Relaxed structures from a DFT study of these cases:
- Hf (P63/mmc)
- pseudomorphic Hf on TiN(111), with a full layer of O in the places of the next N

They can include metastable forms and reference structures, such as a clean host or a free molecule. Learned potentials proposed many of the starting structures, and made any amorphous part.

Whole layers (HfN3O2Ti4, net moment 0.9 μB), relaxed in r2SCAN+rVV10 with the first 4 atoms held:
10
Lattice="2.5869 -1.4935 0 0 2.9871 0 0 0 31.2" pbc="T T F"
O 0 0 2
Ti 1.725 0 2.95
N 0.862 1.494 4.17
Ti 0 0 5.389
N 1.725 0 6.623
Ti 0.862 1.494 7.865
N 0 0 9.064
Ti 1.725 0 10.18
O 0.862 1.494 11.581
Hf 1.725 0 13.154

Whole layers (HfN3O2Ti4, net moment 0.9 μB), relaxed in r2SCAN+rVV10 with the first 4 atoms held:
10
Lattice="2.5869 -1.4935 0 0 2.9871 0 0 0 31.2" pbc="T T F"
O 0 0 2
Ti 1.725 0 2.95
N 0.862 1.494 4.17
Ti 0 0 5.389
N 1.725 0 6.617
Ti 0.862 1.494 7.859
N 0 0 9.059
Ti 1.725 0 10.208
O 0.862 1.494 11.393
Hf 0.862 1.494 13.392

Whole layers (HfN3O2Ti4, net moment 0.8 μB), relaxed in r2SCAN+rVV10 with the first 4 atoms held:
10
Lattice="2.5869 -1.4935 0 0 2.9871 0 0 0 31.2" pbc="T T F"
O 0 0 2
Ti 1.725 0 2.95
N 0.862 1.494 4.17
Ti 0 0 5.389
N 1.724 0 6.618
Ti 0.862 1.494 7.859
N 0 0 9.07
Ti 1.724 0 10.186
O 0.862 1.494 11.521
Hf 2.587 -1.493 13.061

Whole layers (HfN3O2Ti4, net moment 0.9 μB), relaxed in PBEsol with the first 4 atoms held:
10
Lattice="2.5869 -1.4935 0 0 2.9871 0 0 0 31.2" pbc="T T F"
O 0 0 2
Ti 1.725 0 2.95
N 0.862 1.494 4.17
Ti 0 0 5.389
N 1.725 0 6.604
Ti 0.862 1.494 7.836
N 0 0 9.025
Ti 1.725 0 10.168
O 0.862 1.494 11.345
Hf 0.862 1.494 13.337

Whole layers (HfN3O2Ti4, net moment 0.9 μB), relaxed in rev-vdW-DF2 with the first 4 atoms held:
10
Lattice="2.5869 -1.4935 0 0 2.9871 0 0 0 31.2" pbc="T T F"
O 0 0 2
Ti 1.725 0 2.95
N 0.862 1.494 4.17
Ti 0 0 5.389
N 1.725 0 6.621
Ti 0.862 1.494 7.864
N 0 0 9.065
Ti 1.725 0 10.223
O 0.862 1.494 11.415
Hf 0.862 1.494 13.424

Whole layers (HfN3O2Ti4, net moment 0.9 μB), relaxed in RPBE with the first 4 atoms held:
10
Lattice="2.5869 -1.4935 0 0 2.9871 0 0 0 31.2" pbc="T T F"
O 0 0 2
Ti 1.725 0 2.95
N 0.862 1.494 4.17
Ti 0 0 5.389
N 1.725 0 6.65
Ti 0.862 1.494 7.912
N 0 0 9.135
Ti 1.725 0 10.304
O 0.862 1.494 11.534
Hf 0.862 1.494 13.562

Whole layers (Hf2N3O2Ti4, net moment 1.1 μB), relaxed in r2SCAN+rVV10 with the first 4 atoms held:
11
Lattice="2.5869 -1.4935 0 0 2.9871 0 0 0 31.2" pbc="T T F"
O 0 0 2
Ti 1.725 0 2.95
N 0.862 1.494 4.17
Ti 0 0 5.389
N 1.725 0 6.615
Ti 0.862 1.493 7.854
N 0 0 9.058
Ti 1.725 0 10.214
O 0.863 1.493 11.372
Hf 0.863 1.493 13.423
Hf 0.001 2.985 16.104

Whole layers (Hf2N3O2Ti4, net moment 1.2 μB), relaxed in r2SCAN+rVV10 with the first 4 atoms held:
11
Lattice="2.5869 -1.4935 0 0 2.9871 0 0 0 31.2" pbc="T T F"
O 0 0 2
Ti 1.725 0 2.95
N 0.862 1.494 4.17
Ti 0 0 5.389
N 1.725 0 6.616
Ti 0.862 1.494 7.855
N 0 0 9.058
Ti 1.725 0 10.215
O 0.862 1.493 11.376
Hf 0.863 1.493 13.428
Hf 1.725 0 16.101

Whole layers (Hf2N3O2Ti4, net moment 0.6 μB), relaxed in r2SCAN+rVV10 with the first 4 atoms held:
11
Lattice="2.5869 -1.4935 0 0 2.9871 0 0 0 31.2" pbc="T T F"
O 0 0 2
Ti 1.725 0 2.95
N 0.862 1.494 4.17
Ti 0 0 5.389
N 1.725 0 6.619
Ti 0.862 1.494 7.863
N 0 0 9.069
Ti 1.725 0 10.187
O 0.862 1.494 11.522
Hf 0 0 13.053
Hf 0.862 1.493 15.564

Whole layers (Hf2N3O2Ti4, net moment 0.7 μB), relaxed in r2SCAN+rVV10 with the first 4 atoms held:
11
Lattice="2.5869 -1.4935 0 0 2.9871 0 0 0 31.2" pbc="T T F"
O 0 0 2
Ti 1.725 0 2.95
N 0.862 1.494 4.17
Ti 0 0 5.389
N 1.724 0 6.619
Ti 0.862 1.494 7.859
N 0 0 9.068
Ti 1.725 0 10.184
O 0.862 1.494 11.542
Hf 2.587 -1.493 13.043
Hf 1.724 0 15.525

Whole layers (Hf2N3O2Ti4, net moment 0.8 μB), relaxed in r2SCAN+rVV10 with the first 4 atoms held:
11
Lattice="2.5869 -1.4935 0 0 2.9871 0 0 0 31.2" pbc="T T F"
O 0 0 2
Ti 1.725 0 2.95
N 0.862 1.494 4.17
Ti 0 0 5.389
N 1.725 0 6.62
Ti 0.862 1.494 7.864
N 0 0 9.063
Ti 1.725 0 10.181
O 0.862 1.494 11.568
Hf 1.724 0 13.134
Hf 0.862 1.494 15.677

Whole layers (Hf2N3O2Ti4, net moment 0.8 μB), relaxed in r2SCAN+rVV10 with the first 4 atoms held:
11
Lattice="2.5869 -1.4935 0 0 2.9871 0 0 0 31.2" pbc="T T F"
O 0 0 2
Ti 1.725 0 2.95
N 0.862 1.494 4.17
Ti 0 0 5.389
N 1.725 0 6.62
Ti 0.862 1.493 7.862
N 0 0 9.064
Ti 1.725 0 10.179
O 0.863 1.493 11.585
Hf 1.724 0 13.123
Hf 2.586 -1.492 15.631

Whole layers (Hf2N3O2Ti4), relaxed in PBEsol with the first 4 atoms held:
11
Lattice="2.5869 -1.4935 0 0 2.9871 0 0 0 31.2" pbc="T T F"
O 0 0 2
Ti 1.725 0 2.95
N 0.862 1.494 4.17
Ti 0 0 5.389
N 1.725 0 6.606
Ti 0.862 1.494 7.829
N 0 0 9.036
Ti 1.725 0 10.146
O 0.862 1.494 11.489
Hf 0 0 12.957
Hf 1.725 0 15.429

Whole layers (Hf2N3O2Ti4), relaxed in rev-vdW-DF2 with the first 4 atoms held:
11
Lattice="2.5869 -1.4935 0 0 2.9871 0 0 0 31.2" pbc="T T F"
O 0 0 2
Ti 1.725 0 2.95
N 0.862 1.494 4.17
Ti 0 0 5.389
N 1.725 0 6.623
Ti 0.862 1.494 7.861
N 0 0 9.077
Ti 1.725 0 10.201
O 0.862 1.494 11.564
Hf 0 0 13.063
Hf 1.725 0 15.558

Whole layers (Hf2N3O2Ti4, net moment 0.4 μB), relaxed in RPBE with the first 4 atoms held:
11
Lattice="2.5869 -1.4935 0 0 2.9871 0 0 0 31.2" pbc="T T F"
O 0 0 2
Ti 1.725 0 2.95
N 0.862 1.494 4.17
Ti 0 0 5.389
N 1.725 0 6.653
Ti 0.862 1.494 7.911
N 0 0 9.147
Ti 1.725 0 10.283
O 0.862 1.494 11.696
Hf 0 0 13.24
Hf 1.725 0 15.797

Whole layers (Hf3N3O2Ti4, net moment 0.2 μB), relaxed in r2SCAN+rVV10 with the first 4 atoms held:
12
Lattice="2.5869 -1.4935 0 0 2.9871 0 0 0 31.2" pbc="T T F"
O 0 0 2
Ti 1.725 0 2.95
N 0.862 1.494 4.17
Ti 0 0 5.389
N 1.725 0 6.618
Ti 0.862 1.494 7.856
N 0 0 9.066
Ti 1.725 0 10.184
O 0.862 1.494 11.528
Hf 0 0 13.036
Hf 1.725 0 15.593
Hf 0.862 1.494 18.136

Whole layers (Hf3N3O2Ti4, net moment 0.5 μB), relaxed in r2SCAN+rVV10 with the first 4 atoms held:
12
Lattice="2.5869 -1.4935 0 0 2.9871 0 0 0 31.2" pbc="T T F"
O 0 0 2
Ti 1.725 0 2.95
N 0.862 1.494 4.17
Ti 0 0 5.389
N 1.724 0 6.618
Ti 0.862 1.494 7.859
N 0 0 9.07
Ti 1.725 0 10.185
O 0.861 1.495 11.526
Hf 2.586 -1.491 13.05
Hf 1.723 0.002 15.628
Hf 2.586 -1.492 18.182

Whole layers (Hf3N3O2Ti4, net moment 0.4 μB), relaxed in r2SCAN+rVV10 with the first 4 atoms held:
12
Lattice="2.5869 -1.4935 0 0 2.9871 0 0 0 31.2" pbc="T T F"
O 0 0 2
Ti 1.725 0 2.95
N 0.862 1.494 4.17
Ti 0 0 5.389
N 1.725 0 6.616
Ti 0.862 1.494 7.861
N 0 0 9.068
Ti 1.724 0 10.188
O 0.862 1.494 11.505
Hf 0 0 13.064
Hf 0.862 1.493 15.689
Hf 0 0 18.23

Whole layers (Hf3N3O2Ti4, net moment 0.1 μB), relaxed in r2SCAN+rVV10 with the first 4 atoms held:
12
Lattice="2.5869 -1.4935 0 0 2.9871 0 0 0 31.2" pbc="T T F"
O 0 0 2
Ti 1.725 0 2.95
N 0.862 1.494 4.17
Ti 0 0 5.389
N 1.724 0 6.617
Ti 0.862 1.494 7.862
N 0 0 9.067
Ti 1.725 0 10.188
O 0.862 1.494 11.507
Hf 0 0 13.056
Hf 0.863 1.492 15.655
Hf 1.726 -0.002 18.21

Whole layers (Hf3N3O2Ti4, net moment 0.1 μB), relaxed in r2SCAN+rVV10 with the first 4 atoms held:
12
Lattice="2.5869 -1.4935 0 0 2.9871 0 0 0 31.2" pbc="T T F"
O 0 0 2
Ti 1.725 0 2.95
N 0.862 1.494 4.17
Ti 0 0 5.389
N 1.725 0 6.622
Ti 0.862 1.494 7.86
N 0 0 9.064
Ti 1.725 0 10.179
O 0.862 1.494 11.574
Hf 1.725 0 13.117
Hf 0 0 15.687
Hf 0.862 1.494 18.206

Whole layers (Hf3N3O2Ti4, net moment 0.5 μB), relaxed in r2SCAN+rVV10 with the first 4 atoms held:
12
Lattice="2.5869 -1.4935 0 0 2.9871 0 0 0 31.2" pbc="T T F"
O 0 0 2
Ti 1.725 0 2.95
N 0.862 1.494 4.17
Ti 0 0 5.389
N 1.725 0 6.622
Ti 0.863 1.493 7.862
N 0 2.987 9.064
Ti 1.725 0 10.18
O 0.863 1.492 11.568
Hf 1.726 -0.002 13.121
Hf 0.002 2.984 15.715
Hf 1.725 -0.002 18.242

Whole layers (Hf3N3O2Ti4, net moment 0.4 μB), relaxed in r2SCAN+rVV10 with the first 4 atoms held:
12
Lattice="2.5869 -1.4935 0 0 2.9871 0 0 0 31.2" pbc="T T F"
O 0 0 2
Ti 1.725 0 2.95
N 0.862 1.494 4.17
Ti 0 0 5.389
N 1.725 0 6.62
Ti 0.862 1.494 7.861
N 0 0 9.062
Ti 1.725 0 10.181
O 0.862 1.494 11.551
Hf 1.725 0 13.136
Hf 0.863 1.494 15.764
Hf 1.724 0.001 18.281

Whole layers (Hf3N3O2Ti4, net moment 0.1 μB), relaxed in r2SCAN+rVV10 with the first 4 atoms held:
12
Lattice="2.5869 -1.4935 0 0 2.9871 0 0 0 31.2" pbc="T T F"
O 0 0 2
Ti 1.725 0 2.95
N 0.862 1.494 4.17
Ti 0 0 5.389
N 1.725 0 6.621
Ti 0.863 1.493 7.862
N 0 0 9.064
Ti 1.725 0 10.18
O 0.863 1.493 11.555
Hf 1.725 -0.001 13.134
Hf 0.863 1.493 15.741
Hf 0 2.987 18.274

Whole layers (Hf3N3O2Ti4, net moment 0.2 μB), relaxed in r2SCAN+rVV10 with the first 4 atoms held:
12
Lattice="2.5869 -1.4935 0 0 2.9871 0 0 0 31.2" pbc="T T F"
O 0 0 2
Ti 1.725 0 2.95
N 0.862 1.494 4.17
Ti 0 0 5.389
N 1.725 0 6.616
Ti 0.862 1.494 7.854
N 0 0 9.057
Ti 1.725 0 10.211
O 0.862 1.494 11.376
Hf 0.862 1.493 13.419
Hf 1.725 0 16.17
Hf 0 0.001 18.655

Whole layers (Hf3N3O2Ti4, net moment 0.6 μB), relaxed in r2SCAN+rVV10 with the first 4 atoms held:
12
Lattice="2.5869 -1.4935 0 0 2.9871 0 0 0 31.2" pbc="T T F"
O 0 0 2
Ti 1.725 0 2.95
N 0.862 1.494 4.17
Ti 0 0 5.389
N 1.725 0 6.616
Ti 0.862 1.494 7.854
N 0 0 9.058
Ti 1.725 0 10.213
O 0.862 1.493 11.374
Hf 0.862 1.494 13.424
Hf 1.726 -0.003 16.176
Hf 0.864 1.491 18.671

Whole layers (Hf3N3O2Ti4, net moment 0.2 μB), relaxed in r2SCAN+rVV10 with the first 4 atoms held:
12
Lattice="2.5869 -1.4935 0 0 2.9871 0 0 0 31.2" pbc="T T F"
O 0 0 2
Ti 1.725 0 2.95
N 0.862 1.494 4.17
Ti 0 0 5.389
N 1.725 0 6.616
Ti 0.862 1.494 7.855
N 0 0 9.058
Ti 1.724 0 10.212
O 0.862 1.494 11.375
Hf 0.862 1.494 13.417
Hf 2.586 -1.493 16.168
Hf 1.722 0.003 18.653

Whole layers (Hf3N3O2Ti4, net moment 0.6 μB), relaxed in r2SCAN+rVV10 with the first 4 atoms held:
12
Lattice="2.5869 -1.4935 0 0 2.9871 0 0 0 31.2" pbc="T T F"
O 0 0 2
Ti 1.725 0 2.95
N 0.862 1.494 4.17
Ti 0 0 5.389
N 1.725 0 6.616
Ti 0.862 1.494 7.855
N 0 0 9.058
Ti 1.725 0 10.213
O 0.862 1.493 11.372
Hf 0.863 1.492 13.421
Hf 2.585 -1.488 16.178
Hf 0.861 1.497 18.673

Whole layers (Hf3N3O2Ti4), relaxed in PBEsol with the first 4 atoms held:
12
Lattice="2.5869 -1.4935 0 0 2.9871 0 0 0 31.2" pbc="T T F"
O 0 0 2
Ti 1.725 0 2.95
N 0.862 1.494 4.17
Ti 0 0 5.389
N 1.725 0 6.606
Ti 0.862 1.494 7.832
N 0 0 9.038
Ti 1.725 0 10.147
O 0.862 1.494 11.477
Hf 0 0 12.976
Hf 1.725 0 15.564
Hf 0 0 18.048

Whole layers (Hf3N3O2Ti4), relaxed in rev-vdW-DF2 with the first 4 atoms held:
12
Lattice="2.5869 -1.4935 0 0 2.9871 0 0 0 31.2" pbc="T T F"
O 0 0 2
Ti 1.725 0 2.95
N 0.862 1.494 4.17
Ti 0 0 5.389
N 1.725 0 6.623
Ti 0.862 1.494 7.863
N 0 0 9.078
Ti 1.725 0 10.201
O 0.862 1.494 11.549
Hf 0 0 13.082
Hf 1.725 0 15.692
Hf 0.001 0 18.209

Whole layers (Hf3N3O2Ti4, net moment 0.3 μB), relaxed in RPBE with the first 4 atoms held:
12
Lattice="2.5869 -1.4935 0 0 2.9871 0 0 0 31.2" pbc="T T F"
O 0 0 2
Ti 1.725 0 2.95
N 0.862 1.494 4.17
Ti 0 0 5.389
N 1.725 0 6.653
Ti 0.862 1.494 7.912
N 0 0 9.148
Ti 1.725 0 10.283
O 0.862 1.494 11.678
Hf 0 0 13.256
Hf 1.725 0 15.915
Hf 0 0 18.532
